Relaxed structures from a DFT study of these cases:
- 1-hexyne adsorbed on amorphous SiO2 with 4.1 OH per nm²
- the reaction O-H* + BuCCH → O-(BuCCH·H)* (BuCCH = 1-hexyne) on amorphous SiO2 with 4.1 OH per nm²
- the reaction BuCCH → C6H9* + H* (by C-H scission, opening one of the surface's Si-O bonds; BuCCH = 1-hexyne) on amorphous SiO2 with 4.1 OH per nm²
- the reaction BuCCH → C6H10(HO)* (in which the surface's Si-O bond parts, with what it took from the surface in brackets; BuCCH = 1-hexyne) on amorphous SiO2 with 4.1 OH per nm²

They can include metastable forms and reference structures, such as a clean host or a free molecule. Learned potentials proposed many of the starting structures, and made any amorphous part.

A slab (C6H22O60Si29), relaxed in r2SCAN+rVV10 with the first 34 atoms held:
117
Lattice="12.0481 0 0 -0.1842 12.0409 0 0 0 32.5" pbc="T T F"
H 6.495 8.504 6
H 1.397 2.37 6.221
H 5.891 4.253 6.189
H 11.44 11.547 6.236
O 0.269 11.59 6.618
O 0.771 2.226 6.933
O 8.161 3.645 7.092
H 10.634 4.226 7.212
Si 6.606 3.958 7.436
Si 6.571 8.685 7.449
Si 0.771 0.764 7.654
O 7.192 10.182 7.744
H 2.94 4.14 7.884
Si 9.444 3.98 8.027
O 5.941 2.668 8.148
O 7.549 7.546 8.092
O 5.076 8.57 8.086
O 2.237 0.405 8.21
O 6.488 5.182 8.481
O 9.145 0.083 8.704
O 11.695 0.874 8.784
O 9.067 5.368 8.81
O 3.884 10.753 8.875
O 9.703 2.679 8.951
Si 7.654 6.183 8.968
Si 7.948 10.878 9
Si 3.326 0.06 9.346
Si 10.2 1.178 9.301
Si 4.285 9.267 9.312
O 8.806 9.659 9.647
O 2.968 8.441 9.835
O 6.863 11.426 10.101
O 5.329 9.28 10.562
O 2.308 11.819 10.685
Si 3.02 4.293 9.326
O 3.021 5.889 9.455
O 4.471 1.163 9.661
Si 5.368 2.513 9.669
O 4.385 3.744 9.992
O 1.806 3.584 10.138
O 7.322 6.415 10.537
Si 2.849 7.018 10.566
O 6.536 2.62 10.803
O 10.356 1.098 10.903
Si 9.196 9.471 11.215
O 1.399 6.773 11.257
O 10.684 9.99 11.501
O 11.734 3.28 11.552
O 4.128 7.028 11.578
Si 1.302 3.309 11.652
O 8.999 7.958 11.712
Si 7.109 11.493 11.705
O 9.047 3.181 11.779
Si 10.457 2.364 11.921
Si 4.959 8.4 11.91
O 7.968 0.863 12.042
Si 7.612 2.437 12.007
Si 7.655 7.08 11.968
Si 2.008 0.276 12.142
O 8.175 10.358 12.099
O 1.948 1.913 12.211
O 0.337 11.773 12.387
O 6.403 7.992 12.49
O 1.719 4.57 12.622
Si 1.189 6.119 12.732
O 5.864 11.332 12.725
O 3.971 9.264 12.846
Si 11.41 10.574 12.822
O 7.941 6.055 13.177
O 2.771 11.632 13.272
O 10.735 1.835 13.414
O 11.742 6.101 13.368
O 0.197 9.315 13.399
O 7.118 2.776 13.509
O 1.973 7.199 13.673
O 10.326 11.231 13.854
Si 3.377 10.28 13.955
H 4.688 5.249 14.147
Si 1.175 8.454 14.369
Si 5.959 11.294 14.377
Si 10.304 0.695 14.484
H 3.714 2.967 14.473
H 8.038 10.463 14.528
H 1.344 2.79 14.657
Si 8.264 6.48 14.729
O 9.744 7.17 14.736
O 8.758 1.006 14.831
O 6.229 0.747 14.944
Si 7.375 1.884 14.872
Si 11.228 6.572 14.859
O 2.288 9.501 14.877
O 7.148 10.292 14.86
O 4.581 10.685 14.936
H 2.39 5.103 15.126
H 7.093 8.391 15.127
C 4.516 5.405 15.216
H 4.467 6.48 15.394
O 7.165 7.454 15.366
O 0.196 7.716 15.437
H 2.026 1.428 15.52
C 1.927 2.518 15.543
C 3.307 3.191 15.465
O 8.354 5.135 15.644
C 3.249 4.699 15.672
O 11.261 0.707 15.776
H 5.386 5.023 15.754
O 11.101 5.303 15.865
H 9.26 4.961 15.951
H 7.528 3.737 16.054
H 3.986 2.738 16.192
O 7.256 2.804 16.169
H 11.84 4.772 16.2
H 11.403 1.5 16.307
C 1.146 2.888 16.71
H 3.061 4.913 16.729
C 0.47 3.199 17.661
H 11.961 3.457 18.529

A slab (C6H22O60Si29), relaxed in r2SCAN+rVV10 with the first 34 atoms held:
117
Lattice="12.0481 0 0 -0.1842 12.0409 0 0 0 32.5" pbc="T T F"
H 6.495 8.504 6
H 1.397 2.37 6.221
H 5.891 4.253 6.189
H 11.44 11.547 6.236
O 0.269 11.59 6.618
O 0.771 2.226 6.933
O 8.161 3.645 7.092
H 10.634 4.226 7.212
Si 6.606 3.958 7.436
Si 6.571 8.685 7.449
Si 0.771 0.764 7.654
O 7.192 10.182 7.744
H 2.94 4.14 7.884
Si 9.444 3.98 8.027
O 5.941 2.668 8.148
O 7.549 7.546 8.092
O 5.076 8.57 8.086
O 2.237 0.405 8.21
O 6.488 5.182 8.481
O 9.145 0.083 8.704
O 11.695 0.874 8.784
O 9.067 5.368 8.81
O 3.884 10.753 8.875
O 9.703 2.679 8.951
Si 7.654 6.183 8.968
Si 7.948 10.878 9
Si 3.326 0.06 9.346
Si 10.2 1.178 9.301
Si 4.285 9.267 9.312
O 8.806 9.659 9.647
O 2.968 8.441 9.835
O 6.863 11.426 10.101
O 5.329 9.28 10.562
O 2.308 11.819 10.685
Si 3.004 4.305 9.334
O 2.987 5.899 9.478
O 4.47 1.167 9.664
Si 5.363 2.521 9.672
O 4.376 3.751 9.985
O 1.794 3.611 10.167
O 7.341 6.434 10.538
Si 2.843 7.028 10.596
O 6.522 2.633 10.82
O 10.345 1.095 10.9
Si 9.213 9.48 11.207
O 1.418 6.798 11.34
O 10.7 10.028 11.436
O 11.734 3.267 11.587
O 4.143 7.029 11.581
Si 1.304 3.331 11.688
O 9.021 7.976 11.729
Si 7.113 11.484 11.701
O 9.042 3.172 11.804
Si 10.452 2.352 11.924
Si 4.97 8.4 11.912
O 7.952 0.861 12.037
Si 7.6 2.434 12.023
Si 7.678 7.087 11.974
Si 2.031 0.311 12.134
O 8.21 10.378 12.105
O 1.986 1.942 12.22
O 0.339 11.85 12.359
O 6.42 7.998 12.493
O 1.695 4.58 12.677
Si 11.481 10.581 12.732
O 5.876 11.279 12.72
Si 1.176 6.129 12.812
O 3.96 9.261 12.834
O 7.98 6.042 13.159
O 0.37 9.347 13.17
O 2.789 11.657 13.261
O 10.721 1.761 13.396
O 11.725 6.147 13.438
O 7.122 2.735 13.542
O 1.966 7.185 13.785
Si 3.38 10.294 13.938
O 10.429 11.157 13.859
Si 1.177 8.523 14.316
Si 10.277 0.612 14.432
H 7.998 10.276 14.405
Si 5.972 11.219 14.37
H 3.654 1.976 14.483
Si 8.258 6.347 14.75
O 8.741 0.889 14.794
O 7.144 10.195 14.844
O 6.233 0.669 14.938
Si 7.374 1.802 14.877
O 9.729 7.021 14.87
O 2.27 9.566 14.869
O 4.583 10.647 14.934
Si 11.288 6.632 14.976
H 1.346 2.797 15.097
H 3.678 3.644 15.061
H 7.034 8.209 15.177
O 0.057 8.016 15.349
C 3.479 2.61 15.352
O 7.119 7.271 15.399
O 8.277 4.96 15.586
H 9.134 4.502 15.676
H 12.03 0.711 15.846
O 11.077 0.845 15.841
C 2.054 2.472 15.871
O 10.622 3.565 15.902
H 1.851 1.409 16.075
H 4.205 2.33 16.117
H 10.69 2.604 16.073
H 7.44 3.62 16.12
O 7.291 2.658 16.218
C 11.858 5.507 16.283
C 11.617 4.219 16.558
H 0.579 5.961 16.902
H 2.251 4.278 17.01
C 1.831 3.277 17.149
C 0.36 3.421 17.56
H 11.951 2.438 17.705
H 2.389 2.819 17.97
H 0.305 3.934 18.523

A slab (C6H22O60Si29), relaxed in r2SCAN+rVV10 with the first 34 atoms held:
117
Lattice="12.0481 0 0 -0.1842 12.0409 0 0 0 32.5" pbc="T T F"
H 6.495 8.504 6
H 1.397 2.37 6.221
H 5.891 4.253 6.189
H 11.44 11.547 6.236
O 0.269 11.59 6.618
O 0.771 2.226 6.933
O 8.161 3.645 7.092
H 10.634 4.226 7.212
Si 6.606 3.958 7.436
Si 6.571 8.685 7.449
Si 0.771 0.764 7.654
O 7.192 10.182 7.744
H 2.94 4.14 7.884
Si 9.444 3.98 8.027
O 5.941 2.668 8.148
O 7.549 7.546 8.092
O 5.076 8.57 8.086
O 2.237 0.405 8.21
O 6.488 5.182 8.481
O 9.145 0.083 8.704
O 11.695 0.874 8.784
O 9.067 5.368 8.81
O 3.884 10.753 8.875
O 9.703 2.679 8.951
Si 7.654 6.183 8.968
Si 7.948 10.878 9
Si 3.326 0.06 9.346
Si 10.2 1.178 9.301
Si 4.285 9.267 9.312
O 8.806 9.659 9.647
O 2.968 8.441 9.835
O 6.863 11.426 10.101
O 5.329 9.28 10.562
O 2.308 11.819 10.685
Si 3.014 4.3 9.326
O 3.039 5.895 9.461
O 4.47 1.161 9.658
Si 5.36 2.512 9.663
O 4.372 3.736 9.994
O 1.788 3.617 10.138
O 7.321 6.449 10.525
Si 2.859 7.023 10.57
O 6.53 2.618 10.785
O 10.352 1.102 10.901
Si 9.176 9.478 11.224
O 1.405 6.789 11.255
O 11.713 3.3 11.542
O 10.65 10.033 11.51
Si 1.278 3.327 11.649
O 4.127 7.039 11.596
O 9.03 3.178 11.749
O 9.005 7.966 11.747
Si 7.091 11.503 11.708
Si 10.443 2.374 11.915
Si 4.974 8.405 11.926
O 7.959 0.869 12.045
Si 7.599 2.442 11.992
Si 7.669 7.069 11.972
Si 1.994 0.295 12.127
O 8.141 10.352 12.11
O 1.936 1.931 12.187
O 0.315 11.815 12.365
O 6.412 7.958 12.512
O 1.693 4.585 12.627
Si 1.168 6.133 12.72
O 5.842 11.359 12.724
Si 11.394 10.621 12.816
O 3.987 9.285 12.852
O 7.969 5.931 13.066
O 11.704 6.148 13.314
O 2.744 11.643 13.26
O 10.747 1.825 13.393
O 0.21 9.362 13.354
O 7.059 2.806 13.472
H 4.094 5.187 13.621
O 1.929 7.2 13.7
Si 3.369 10.303 13.949
O 10.349 11.271 13.895
H 3.378 2.806 14.039
Si 1.148 8.492 14.348
H 7.93 10.307 14.408
Si 5.939 11.345 14.381
Si 10.263 0.747 14.496
O 9.355 4.198 14.497
Si 8.615 5.643 14.52
H 5.347 4.529 14.645
C 4.424 5.12 14.663
O 8.72 1.062 14.815
O 6.199 0.808 14.929
Si 7.348 1.947 14.854
Si 11.305 6.522 14.862
O 9.719 6.798 14.881
O 2.272 9.523 14.867
O 7.104 10.355 14.899
O 4.545 10.754 14.941
H 1.164 2.688 15.15
C 3.315 2.906 15.125
H 10.096 4.076 15.106
C 4.739 6.447 15.153
H 2.395 4.853 15.341
H 2.059 1.163 15.371
O 0.103 7.812 15.4
H 4.193 2.397 15.532
C 3.371 4.383 15.498
C 2.042 2.231 15.616
C 5.057 7.522 15.6
O 7.496 5.578 15.687
H 6.736 6.191 15.688
O 11.681 5.209 15.763
O 11.064 0.948 15.883
H 12.024 0.953 15.872
H 5.325 8.492 15.949
H 7.303 3.83 16.087
O 7.182 2.868 16.151
H 3.606 4.492 16.561
H 1.934 2.326 16.7
H 11.944 5.343 16.676

A slab (C6H22O60Si29), relaxed in r2SCAN+rVV10 with the first 34 atoms held:
117
Lattice="12.0481 0 0 -0.1842 12.0409 0 0 0 32.5" pbc="T T F"
H 6.495 8.504 6
H 1.397 2.37 6.221
H 5.891 4.253 6.189
H 11.44 11.547 6.236
O 0.269 11.59 6.618
O 0.771 2.226 6.933
O 8.161 3.645 7.092
H 10.634 4.226 7.212
Si 6.606 3.958 7.436
Si 6.571 8.685 7.449
Si 0.771 0.764 7.654
O 7.192 10.182 7.744
H 2.94 4.14 7.884
Si 9.444 3.98 8.027
O 5.941 2.668 8.148
O 7.549 7.546 8.092
O 5.076 8.57 8.086
O 2.237 0.405 8.21
O 6.488 5.182 8.481
O 9.145 0.083 8.704
O 11.695 0.874 8.784
O 9.067 5.368 8.81
O 3.884 10.753 8.875
O 9.703 2.679 8.951
Si 7.654 6.183 8.968
Si 7.948 10.878 9
Si 3.326 0.06 9.346
Si 10.2 1.178 9.301
Si 4.285 9.267 9.312
O 8.806 9.659 9.647
O 2.968 8.441 9.835
O 6.863 11.426 10.101
O 5.329 9.28 10.562
O 2.308 11.819 10.685
Si 2.998 4.305 9.335
O 2.979 5.898 9.487
O 4.471 1.167 9.664
Si 5.361 2.523 9.673
O 4.371 3.751 9.984
O 1.786 3.61 10.163
O 7.337 6.436 10.536
Si 2.84 7.031 10.602
O 6.517 2.643 10.826
O 10.351 1.099 10.9
Si 9.217 9.478 11.204
O 1.417 6.81 11.353
O 10.71 10.015 11.418
O 11.733 3.272 11.6
O 4.142 7.034 11.585
Si 1.303 3.334 11.688
O 9.021 7.975 11.727
Si 7.119 11.485 11.701
O 9.044 3.175 11.81
Si 10.453 2.352 11.928
Si 4.971 8.403 11.914
O 7.964 0.864 12.007
Si 7.603 2.433 12.02
Si 7.678 7.087 11.971
Si 2.032 0.316 12.134
O 8.217 10.378 12.105
O 1.986 1.945 12.215
O 0.339 11.85 12.345
O 6.421 7.997 12.496
O 1.699 4.585 12.669
Si 11.504 10.563 12.708
O 5.891 11.293 12.732
Si 1.18 6.131 12.822
O 3.968 9.27 12.837
O 7.982 6.035 13.149
O 0.412 9.338 13.126
O 2.794 11.665 13.257
O 10.717 1.751 13.399
O 7.135 2.706 13.549
O 11.731 6.149 13.455
O 1.973 7.179 13.802
O 10.441 11.11 13.841
Si 3.382 10.306 13.938
H 3.75 2.292 14.324
Si 1.191 8.531 14.304
Si 10.286 0.569 14.394
H 7.969 10.222 14.361
Si 5.975 11.216 14.383
O 8.733 0.791 14.731
Si 8.28 6.328 14.737
O 9.722 7.065 14.842
O 7.136 10.171 14.845
Si 7.409 1.761 14.87
O 2.276 9.574 14.868
O 4.582 10.652 14.939
O 6.24 0.659 14.975
H 1.49 3.169 14.983
Si 11.282 6.673 14.976
H 3.877 3.862 15.119
H 7.004 8.135 15.202
C 3.594 2.817 15.267
O 0.044 8.065 15.328
O 7.119 7.2 15.421
O 8.37 4.928 15.55
H 9.235 4.477 15.579
O 11.175 0.845 15.745
C 2.148 2.711 15.732
H 1.848 1.659 15.802
O 10.801 3.574 15.759
H 10.917 2.614 15.908
H 4.277 2.385 16.002
H 7.562 3.575 16.115
O 7.431 2.612 16.218
C 11.827 5.585 16.323
H 11.111 0.211 16.464
C 11.689 4.267 16.518
H 2.336 4.409 17.035
H 0.469 6.075 17.004
C 1.93 3.393 17.078
C 0.456 3.478 17.503
H 0.042 2.472 17.612
H 2.491 2.866 17.856
H 0.386 3.962 18.479

A slab (C6H22O60Si29), relaxed in r2SCAN+rVV10 with the first 34 atoms held:
117
Lattice="12.0481 0 0 -0.1842 12.0409 0 0 0 32.5" pbc="T T F"
H 6.495 8.504 6
H 1.397 2.37 6.221
H 5.891 4.253 6.189
H 11.44 11.547 6.236
O 0.269 11.59 6.618
O 0.771 2.226 6.933
O 8.161 3.645 7.092
H 10.634 4.226 7.212
Si 6.606 3.958 7.436
Si 6.571 8.685 7.449
Si 0.771 0.764 7.654
O 7.192 10.182 7.744
H 2.94 4.14 7.884
Si 9.444 3.98 8.027
O 5.941 2.668 8.148
O 7.549 7.546 8.092
O 5.076 8.57 8.086
O 2.237 0.405 8.21
O 6.488 5.182 8.481
O 9.145 0.083 8.704
O 11.695 0.874 8.784
O 9.067 5.368 8.81
O 3.884 10.753 8.875
O 9.703 2.679 8.951
Si 7.654 6.183 8.968
Si 7.948 10.878 9
Si 3.326 0.06 9.346
Si 10.2 1.178 9.301
Si 4.285 9.267 9.312
O 8.806 9.659 9.647
O 2.968 8.441 9.835
O 6.863 11.426 10.101
O 5.329 9.28 10.562
O 2.308 11.819 10.685
Si 3.009 4.288 9.328
O 3.002 5.884 9.462
O 4.473 1.163 9.66
Si 5.364 2.515 9.668
O 4.38 3.745 9.99
O 1.799 3.569 10.136
O 7.322 6.419 10.536
Si 2.842 7.02 10.566
O 6.531 2.626 10.804
O 10.351 1.099 10.904
Si 9.195 9.474 11.216
O 1.388 6.806 11.256
O 10.679 10.003 11.5
O 11.732 3.276 11.56
O 4.127 7.024 11.574
Si 1.303 3.308 11.661
O 8.998 7.962 11.719
Si 7.103 11.49 11.704
O 9.042 3.179 11.787
Si 10.454 2.364 11.92
Si 4.957 8.396 11.908
O 7.962 0.861 12.035
Si 7.606 2.434 12.007
Si 7.656 7.079 11.967
Si 2.013 0.284 12.143
O 8.175 10.36 12.105
O 1.957 1.917 12.212
O 0.333 11.79 12.377
O 6.401 7.985 12.494
O 1.712 4.592 12.594
Si 1.17 6.127 12.719
O 5.861 11.32 12.725
O 3.967 9.252 12.848
Si 11.425 10.58 12.812
O 7.947 6.04 13.165
O 11.713 6.139 13.332
O 2.767 11.618 13.266
O 10.723 1.827 13.413
O 0.225 9.322 13.365
O 7.109 2.758 13.514
O 1.96 7.182 13.683
O 10.357 11.224 13.879
Si 3.368 10.272 13.955
H 3.871 4.767 14.404
Si 1.172 8.451 14.358
H 7.993 10.368 14.431
Si 5.946 11.269 14.377
Si 10.278 0.696 14.468
Si 8.265 6.423 14.725
O 8.723 0.943 14.804
Si 11.218 6.584 14.838
O 9.72 7.16 14.761
O 6.205 0.723 14.947
Si 7.357 1.851 14.867
O 2.282 9.493 14.881
O 7.132 10.257 14.852
O 4.571 10.662 14.94
H 7.017 8.27 15.146
H 4.505 3.389 15.288
C 3.837 4.254 15.372
O 7.124 7.338 15.386
O 0.16 7.752 15.415
H 3.87 7.023 15.489
C 2.501 3.728 15.593
O 8.399 5.059 15.606
O 11.205 0.937 15.778
C 1.423 3.217 15.777
O 11.173 5.297 15.828
H 0.544 2.623 15.914
H -0.069 4.759 15.915
H 9.311 4.888 15.901
H 7.556 3.687 16.067
O 7.255 2.762 16.173
H 5.43 5.316 16.333
C 4.353 5.189 16.475
C 3.69 6.559 16.465
H 11.028 0.433 16.574
H 2.603 6.44 16.556
H 4.217 4.707 17.448
H 5.289 7.61 17.469
H 3.738 8.453 17.524
C 4.21 7.47 17.567
H 4.015 7.045 18.554

A slab (C6H22O60Si29), relaxed in r2SCAN+rVV10 with the first 34 atoms held:
117
Lattice="12.0481 0 0 -0.1842 12.0409 0 0 0 32.5" pbc="T T F"
H 6.495 8.504 6
H 1.397 2.37 6.221
H 5.891 4.253 6.189
H 11.44 11.547 6.236
O 0.269 11.59 6.618
O 0.771 2.226 6.933
O 8.161 3.645 7.092
H 10.634 4.226 7.212
Si 6.606 3.958 7.436
Si 6.571 8.685 7.449
Si 0.771 0.764 7.654
O 7.192 10.182 7.744
H 2.94 4.14 7.884
Si 9.444 3.98 8.027
O 5.941 2.668 8.148
O 7.549 7.546 8.092
O 5.076 8.57 8.086
O 2.237 0.405 8.21
O 6.488 5.182 8.481
O 9.145 0.083 8.704
O 11.695 0.874 8.784
O 9.067 5.368 8.81
O 3.884 10.753 8.875
O 9.703 2.679 8.951
Si 7.654 6.183 8.968
Si 7.948 10.878 9
Si 3.326 0.06 9.346
Si 10.2 1.178 9.301
Si 4.285 9.267 9.312
O 8.806 9.659 9.647
O 2.968 8.441 9.835
O 6.863 11.426 10.101
O 5.329 9.28 10.562
O 2.308 11.819 10.685
Si 3.014 4.298 9.326
O 3.04 5.894 9.46
O 4.472 1.16 9.657
Si 5.36 2.511 9.662
O 4.372 3.735 9.995
O 1.786 3.614 10.136
O 7.321 6.447 10.526
Si 2.859 7.023 10.567
O 6.532 2.618 10.782
O 10.353 1.103 10.902
O 1.402 6.79 11.248
Si 9.178 9.475 11.223
O 11.714 3.302 11.547
O 10.653 10.023 11.507
Si 1.281 3.325 11.649
O 4.125 7.039 11.595
O 9.004 7.963 11.749
Si 7.091 11.502 11.707
O 9.032 3.176 11.754
Si 10.446 2.373 11.918
Si 4.974 8.404 11.926
O 7.959 0.869 12.047
Si 7.599 2.442 11.99
Si 7.669 7.065 11.973
Si 1.992 0.292 12.13
O 8.142 10.35 12.109
O 1.933 1.928 12.185
O 0.315 11.805 12.364
O 6.411 7.955 12.512
O 1.7 4.587 12.622
Si 1.173 6.136 12.715
O 5.842 11.358 12.722
Si 11.392 10.614 12.817
O 3.989 9.284 12.853
O 7.97 5.929 13.068
O 11.72 6.144 13.332
O 2.747 11.64 13.258
O 10.751 1.824 13.396
O 0.196 9.353 13.37
O 7.053 2.808 13.469
H 4.13 5.239 13.605
O 1.942 7.203 13.687
Si 3.369 10.302 13.949
O 10.324 11.263 13.874
H 3.38 2.846 14.026
Si 1.152 8.485 14.349
H 7.905 10.279 14.35
Si 5.936 11.348 14.378
Si 10.254 0.737 14.477
O 9.34 4.18 14.506
Si 8.615 5.632 14.522
H 5.354 4.569 14.656
C 4.437 5.169 14.653
O 8.711 1.057 14.811
Si 7.339 1.948 14.849
O 6.19 0.811 14.928
Si 11.311 6.502 14.887
O 9.726 6.776 14.89
O 2.274 9.517 14.865
O 7.118 10.376 14.895
O 4.546 10.752 14.942
H 1.154 2.707 15.139
C 3.311 2.957 15.112
H 10.098 4.075 15.097
C 4.748 6.491 15.159
H 2.395 4.911 15.264
H 2.043 1.214 15.399
O 0.132 7.783 15.409
H 4.194 2.463 15.527
C 3.363 4.437 15.467
C 2.045 2.284 15.612
C 5.054 7.559 15.627
O 7.488 5.573 15.683
H 6.743 6.203 15.693
O 11.167 0.938 15.8
O 11.563 5.215 15.858
H 5.306 8.527 15.992
H 7.303 3.825 16.093
O 7.187 2.861 16.153
H 0.399 5.005 16.168
H 3.561 4.562 16.535
H 10.805 0.673 16.646
H 1.932 2.398 16.694

A slab (H12O60Si29), relaxed in r2SCAN+rVV10 with the first 34 atoms held:
101
Lattice="12.0481 0 0 -0.1842 12.0409 0 0 0 32.5" pbc="T T F"
H 6.495 8.504 6
H 1.397 2.37 6.221
H 5.891 4.253 6.189
H 11.44 11.547 6.236
O 0.269 11.59 6.618
O 0.771 2.226 6.933
O 8.161 3.645 7.092
H 10.634 4.226 7.212
Si 6.606 3.958 7.436
Si 6.571 8.685 7.449
Si 0.771 0.764 7.654
O 7.192 10.182 7.744
H 2.94 4.14 7.884
Si 9.444 3.98 8.027
O 5.941 2.668 8.148
O 7.549 7.546 8.092
O 5.076 8.57 8.086
O 2.237 0.405 8.21
O 6.488 5.182 8.481
O 9.145 0.083 8.704
O 11.695 0.874 8.784
O 9.067 5.368 8.81
O 3.884 10.753 8.875
O 9.703 2.679 8.951
Si 7.654 6.183 8.968
Si 7.948 10.878 9
Si 3.326 0.06 9.346
Si 10.2 1.178 9.301
Si 4.285 9.267 9.312
O 8.806 9.659 9.647
O 2.968 8.441 9.835
O 6.863 11.426 10.101
O 5.329 9.28 10.562
O 2.308 11.819 10.685
Si 3.012 4.295 9.33
O 3.017 5.892 9.462
O 4.469 1.163 9.658
Si 5.362 2.514 9.664
O 4.379 3.743 9.988
O 1.799 3.602 10.154
O 7.311 6.461 10.518
Si 2.857 7.022 10.572
O 6.534 2.617 10.785
O 10.348 1.097 10.901
Si 9.18 9.483 11.222
O 1.413 6.798 11.279
O 10.656 10.03 11.506
O 11.725 3.282 11.553
O 4.135 7.033 11.583
Si 1.292 3.318 11.669
O 9.004 7.97 11.745
Si 7.088 11.502 11.708
O 9.035 3.174 11.755
Si 10.446 2.365 11.918
Si 4.976 8.398 11.92
Si 7.599 2.442 11.996
Si 7.67 7.07 11.962
Si 2.003 0.292 12.133
O 7.953 0.867 12.053
O 8.147 10.356 12.108
O 1.954 1.926 12.214
O 0.318 11.818 12.365
O 6.406 7.94 12.528
O 1.692 4.582 12.643
Si 1.173 6.127 12.738
O 5.84 11.341 12.722
Si 11.401 10.62 12.81
O 3.993 9.253 12.873
O 7.991 5.916 13.03
O 11.699 6.158 13.318
O 0.222 9.363 13.347
O 2.743 11.619 13.261
O 10.737 1.815 13.397
O 7.066 2.808 13.477
O 1.929 7.187 13.731
O 10.356 11.258 13.897
Si 3.376 10.289 13.958
Si 1.143 8.489 14.353
H 7.96 10.351 14.406
Si 5.945 11.332 14.382
Si 10.26 0.734 14.497
Si 8.593 5.646 14.502
O 9.31 4.196 14.552
O 8.725 1.067 14.831
O 6.201 0.799 14.918
Si 7.344 1.943 14.856
Si 11.287 6.528 14.863
O 9.695 6.796 14.878
O 2.274 9.51 14.878
O 7.127 10.354 14.885
O 4.555 10.734 14.944
H 10.056 4.092 15.157
O 0.081 7.823 15.401
O 7.399 5.619 15.61
H 6.737 6.313 15.618
O 11.645 5.223 15.778
O 11.082 0.921 15.879
H 11.962 0.549 15.954
H 7.202 3.818 16.073
O 7.193 2.855 16.161
H -0.032 5.355 16.652

A slab (H12O60Si29), relaxed in r2SCAN+rVV10 with the first 34 atoms held:
101
Lattice="12.0481 0 0 -0.1842 12.0409 0 0 0 32.5" pbc="T T F"
H 6.495 8.504 6
H 1.397 2.37 6.221
H 5.891 4.253 6.189
H 11.44 11.547 6.236
O 0.269 11.59 6.618
O 0.771 2.226 6.933
O 8.161 3.645 7.092
H 10.634 4.226 7.212
Si 6.606 3.958 7.436
Si 6.571 8.685 7.449
Si 0.771 0.764 7.654
O 7.192 10.182 7.744
H 2.94 4.14 7.884
Si 9.444 3.98 8.027
O 5.941 2.668 8.148
O 7.549 7.546 8.092
O 5.076 8.57 8.086
O 2.237 0.405 8.21
O 6.488 5.182 8.481
O 9.145 0.083 8.704
O 11.695 0.874 8.784
O 9.067 5.368 8.81
O 3.884 10.753 8.875
O 9.703 2.679 8.951
Si 7.654 6.183 8.968
Si 7.948 10.878 9
Si 3.326 0.06 9.346
Si 10.2 1.178 9.301
Si 4.285 9.267 9.312
O 8.806 9.659 9.647
O 2.968 8.441 9.835
O 6.863 11.426 10.101
O 5.329 9.28 10.562
O 2.308 11.819 10.685
Si 3.012 4.297 9.33
O 3.007 5.892 9.467
O 4.471 1.166 9.661
Si 5.363 2.518 9.667
O 4.384 3.751 9.986
O 1.808 3.587 10.154
O 7.329 6.4 10.545
Si 2.844 7.023 10.578
O 6.53 2.638 10.803
O 10.363 1.095 10.9
Si 9.194 9.472 11.217
O 1.404 6.788 11.289
O 10.688 9.973 11.496
O 11.738 3.279 11.556
O 4.127 7.037 11.585
O 9.059 3.197 11.745
Si 1.305 3.311 11.672
O 8.995 7.957 11.715
Si 7.115 11.502 11.706
Si 10.46 2.366 11.907
Si 4.956 8.408 11.912
O 7.985 0.876 12
Si 7.63 2.446 11.979
Si 7.65 7.084 11.967
Si 2.006 0.281 12.138
O 8.178 10.366 12.102
O 1.95 1.913 12.22
O 0.329 11.778 12.349
O 6.405 8.002 12.479
O 1.703 4.57 12.644
O 5.876 11.382 12.744
Si 1.181 6.115 12.757
Si 11.454 10.546 12.797
O 3.99 9.276 12.864
O 7.918 6.091 13.221
O 0.277 9.299 13.336
O 2.749 11.62 13.27
O 10.703 1.824 13.401
O 11.717 6.141 13.356
O 7.183 2.77 13.502
O 1.982 7.156 13.727
O 10.407 11.185 13.878
Si 3.368 10.286 13.966
Si 10.33 0.653 14.45
Si 1.188 8.438 14.374
Si 5.934 11.362 14.397
Si 8.193 6.642 14.735
O 9.709 7.213 14.749
O 8.751 0.841 14.752
Si 7.462 1.854 14.839
H 8.026 10.689 14.773
Si 11.193 6.588 14.85
O 2.299 9.485 14.893
O 7.126 10.373 14.91
O 4.562 10.738 14.941
O 6.23 0.816 14.977
H 7.116 8.645 15.101
O 7.138 7.692 15.314
O 0.15 7.752 15.417
O 11.249 0.765 15.772
O 11.195 5.289 15.819
O 8.1 5.388 15.808
H 7.763 3.745 15.922
O 7.596 2.803 16.117
H 11.319 1.61 16.218
H 10.356 5.082 16.24
H 7.579 5.655 16.574
